Relaxed structures: β-Al0.25In0.25Ga1.5O3/β-AlIn0.5Ga0.5O3 on β-Al0.25In0.25Ga1.5O3(−201)

Each layer is strained to the substrate's lattice, and an alloy is one ordered cell. In a superlattice, the layers' middles were held while the interfaces relaxed.

A superlattice of the two layers (Al15Ga24In9O72), relaxed in r2SCAN:
120
Lattice="14.9272 0 0 0 3.07 0 5.8746 0 28.2601" pbc="T T T"
In 4.999 0 0.002
In 9.943 0 -0.001
O 13.324 0 0.881
O 11.098 1.535 0.994
O 3.093 0 1.057
O 5.735 1.535 1.179
O 8.261 0 1.306
O 0.826 1.535 1.261
Ga 14.91 0 1.813
Ga 7.403 1.535 1.848
Ga 3.338 0 2.913
Ga 11.145 1.535 2.851
O 10.249 0 3.342
O 2.518 1.535 3.525
O 5.009 0 3.717
O 15.117 0 3.689
O 7.444 1.535 3.687
O 12.753 1.535 3.694
In 8.575 0 4.712
Ga 13.408 0 4.704
Al 1.107 1.535 4.707
Ga 5.677 1.535 4.72
O 1.746 0 5.679
O 14.391 1.535 5.684
O 6.649 0 5.778
O 9.34 1.535 5.879
O 11.91 0 5.96
O 4.23 1.535 5.978
Ga 3.383 0 6.539
Ga 11.034 1.535 6.5
Ga 14.584 1.535 7.539
Ga 6.82 0 7.642
O 13.738 0 8.101
O 5.986 1.535 8.226
O 3.656 0 8.406
O 8.485 0 8.438
O 10.947 1.535 8.356
O 16.21 1.535 8.387
In 12.047 0 9.429
Ga 16.864 0 9.402
Al 4.589 1.535 9.43
Ga 9.162 1.535 9.417
O 5.228 0 10.398
O 2.937 1.535 10.399
O 10.13 0 10.491
O 12.814 1.535 10.594
O 15.381 0 10.675
O 7.703 1.535 10.687
Ga 14.505 1.535 11.224
Ga 6.87 0 11.271
Ga 3.121 1.535 12.256
Ga 10.314 0 12.363
O 17.204 0 12.821
O 9.468 1.535 12.917
O 7.141 0 13.137
O 4.746 1.535 13.109
O 14.415 1.535 13.079
O 11.969 0 13.193
Ga 5.416 0 14.107
In 15.507 0 14.139
Al 8.112 1.535 14.172
Ga 12.64 1.535 14.187
O 8.808 0 15.095
O 6.41 1.535 15.106
O 13.619 0 15.271
O 16.261 1.535 15.314
O 3.913 0 15.407
O 11.139 1.535 15.413
Al 10.404 0 15.93
Ga 17.947 1.535 15.945
Ga 6.463 1.535 16.955
Al 13.839 0 17.078
O 5.64 0 17.558
O 8.143 1.535 17.627
O 13.088 1.535 17.561
O 10.757 0 17.718
O 17.753 1.535 17.807
O 15.39 0 17.956
In 8.879 0 18.816
Al 11.715 1.535 18.798
In 3.935 0 18.859
Al 16.054 1.535 18.877
O 12.375 0 19.737
O 10.039 1.535 19.835
O 16.993 0 19.973
O 4.669 1.535 20.04
O 14.669 1.535 20.113
O 7.206 0 20.175
Al 13.935 0 20.621
Ga 6.334 1.535 20.711
Ga 9.959 1.535 21.682
Al 17.285 0 21.772
O 9.087 0 22.218
O 16.551 1.535 22.28
O 14.227 0 22.42
O 11.624 1.535 22.353
O 6.254 1.535 22.558
O 18.845 0 22.656
In 12.358 0 23.534
Al 15.169 1.535 23.496
In 7.397 0 23.56
Al 19.504 1.535 23.595
O 15.828 0 24.437
O 13.502 1.535 24.539
O 5.52 0 24.678
O 8.128 1.535 24.742
O 18.125 1.535 24.82
O 10.668 0 24.874
Al 17.382 0 25.312
Ga 9.796 1.535 25.402
Ga 13.44 1.535 26.386
Al 5.806 0 26.468
O 12.561 0 26.913
O 20.003 1.535 26.993
O 17.676 0 27.11
O 15.104 1.535 27.059
O 9.723 1.535 27.248
O 7.372 0 27.326
Al 18.588 1.535 28.167
Al 8.037 1.535 28.254
